Relaxed crystal structures

Y5Ru2Bi (I4/mcm), relaxed in r2SCAN+rVV10:
{"group": "I4/mcm", "cell": {"a": 7.721, "c": 13.634}, "sites": [["Y", "4c", 0, 0, 0], ["Y", "16l", 0.1559, 0.6559, 0.1327], ["Ru", "8h", 0.3595, 0.8595, 0], ["Bi", "4a", 0, 0, 0.25]]}

YRu2Si2 (I4/mmm), relaxed in r2SCAN+rVV10:
{"group": "I4/mmm", "cell": {"a": 4.157, "c": 9.505}, "sites": [["Y", "2a", 0, 0, 0], ["Ru", "4d", 0, 0.5, 0.25], ["Si", "4e", 0, 0, 0.3675]]}

YBiTe (P4/nmm), relaxed in r2SCAN+rVV10:
{"group": "P4/nmm", "origin": 2, "cell": {"a": 4.36, "c": 9.326}, "sites": [["Bi", "2a", 0.75, 0.25, 0], ["Y", "2c", 0.25, 0.25, 0.2847], ["Te", "2c", 0.25, 0.25, 0.6248]]}

Y2Bi3Te (P4/nmm), relaxed in r2SCAN+rVV10:
{"group": "P4/nmm", "origin": 2, "cell": {"a": 4.375, "c": 18.671}, "sites": [["Bi", "4f", 0.75, 0.25, 0.2483], ["Y", "2c", 0.25, 0.25, 0.8931], ["Te", "2c", 0.25, 0.25, 0.0627], ["Y", "2c", 0.25, 0.25, 0.3873], ["Bi", "2c", 0.25, 0.25, 0.5631]]}

YThBi3Te (P4/nmm), no spin, relaxed in r2SCAN+rVV10:
{"group": "P4/nmm", "origin": 2, "cell": {"a": 4.449, "c": 18.635}, "sites": [["Bi", "4f", 0.75, 0.25, 0.2463], ["Y", "2c", 0.25, 0.25, 0.8941], ["Te", "2c", 0.25, 0.25, 0.0629], ["Th", "2c", 0.25, 0.25, 0.3863], ["Bi", "2c", 0.25, 0.25, 0.5664]]}

Y2Mg2Ru (I4/mmm), relaxed in r2SCAN+rVV10:
{"group": "I4/mmm", "cell": {"a": 3.421, "c": 20.18}, "sites": [["Ru", "2a", 0, 0, 0], ["Y", "4e", 0, 0, 0.4189], ["Mg", "4e", 0, 0, 0.2035]]}

Y4BiTe4 (P-3m1), relaxed in r2SCAN+rVV10:
{"group": "P-3m1", "cell": {"a": 4.377, "c": 17.672}, "sites": [["Bi", "1a", 0, 0, 0], ["Y", "2d", "1/3", "2/3", 0.0994], ["Te", "2d", "2/3", "1/3", 0.2053], ["Y", "2c", 0, 0, 0.3171], ["Te", "2d", "1/3", "2/3", 0.4061]]}

Y9Bi2Te8 (R-3m), relaxed in r2SCAN+rVV10:
{"group": "R-3m", "cell": {"a": 4.371, "c": 106.267}, "sites": [["Y", "3a", 0, 0, 0], ["Te", "6c", 0, 0, 0.6833], ["Y", "6c", 0, 0, 0.3668], ["Bi", "6c", 0, 0, 0.0504], ["Y", "6c", 0, 0, 0.7342], ["Te", "6c", 0, 0, 0.4175], ["Y", "6c", 0, 0, 0.1005], ["Te", "6c", 0, 0, 0.7844], ["Y", "6c", 0, 0, 0.4696], ["Te", "6c", 0, 0, 0.1511]]}

Y6Bi5Te7 (C222), relaxed in r2SCAN+rVV10:
{"group": "C222", "cell": {"a": 6.179, "b": 18.523, "c": 9.253}, "sites": [["Te", "2a", 0, 0, 0], ["Bi", "2b", 0, 0.5, 0], ["Bi", "4g", 0, 0.1676, 0], ["Bi", "4g", 0, 0.3334, 0], ["Y", "8l", 0.2491, 0.0836, 0.2824], ["Te", "8l", 0.2499, 0.0831, 0.6255], ["Y", "4k", 0.25, 0.25, 0.7164], ["Te", "4k", 0.25, 0.25, 0.3748]]}

Y6Bi5Te7 (Pmm2), relaxed in r2SCAN+rVV10:
{"group": "Pmm2", "cell": {"a": 13.095, "b": 4.366, "c": 9.271}, "sites": [["Te", "1a", 0, 0, 0], ["Bi", "2e", 0.333, 0, -0.0008], ["Bi", "2f", 0.1679, 0.5, -0.0006], ["Bi", "1d", 0.5, 0.5, -0.0002], ["Y", "2e", 0.1669, 0, 0.2824], ["Y", "1c", 0.5, 0, 0.283], ["Te", "2e", 0.1654, 0, 0.6248], ["Te", "1c", 0.5, 0, 0.6235], ["Y", "1b", 0, 0.5, 0.7181], ["Y", "2f", 0.3338, 0.5, 0.7157], ["Te", "1b", 0, 0.5, 0.3739], ["Te", "2f", 0.3326, 0.5, 0.375]]}

Y6Bi5Te7 (Pccm), relaxed in r2SCAN+rVV10:
{"group": "Pccm", "cell": {"a": 18.542, "b": 9.246, "c": 6.176}, "sites": [["Te", "2e", 0, 0, 0.25], ["Bi", "2f", 0.5, 0, 0.25], ["Bi", "4i", 0.167, 0, 0.25], ["Bi", "4i", 0.3329, 0, 0.25], ["Y", "4q", 0.0832, 0.2804, 0], ["Y", "4q", 0.2504, 0.716, 0], ["Y", "4q", 0.4167, 0.2836, 0], ["Te", "4q", 0.0825, 0.6261, 0], ["Te", "4q", 0.249, 0.3745, 0], ["Te", "4q", 0.4164, 0.6249, 0]]}
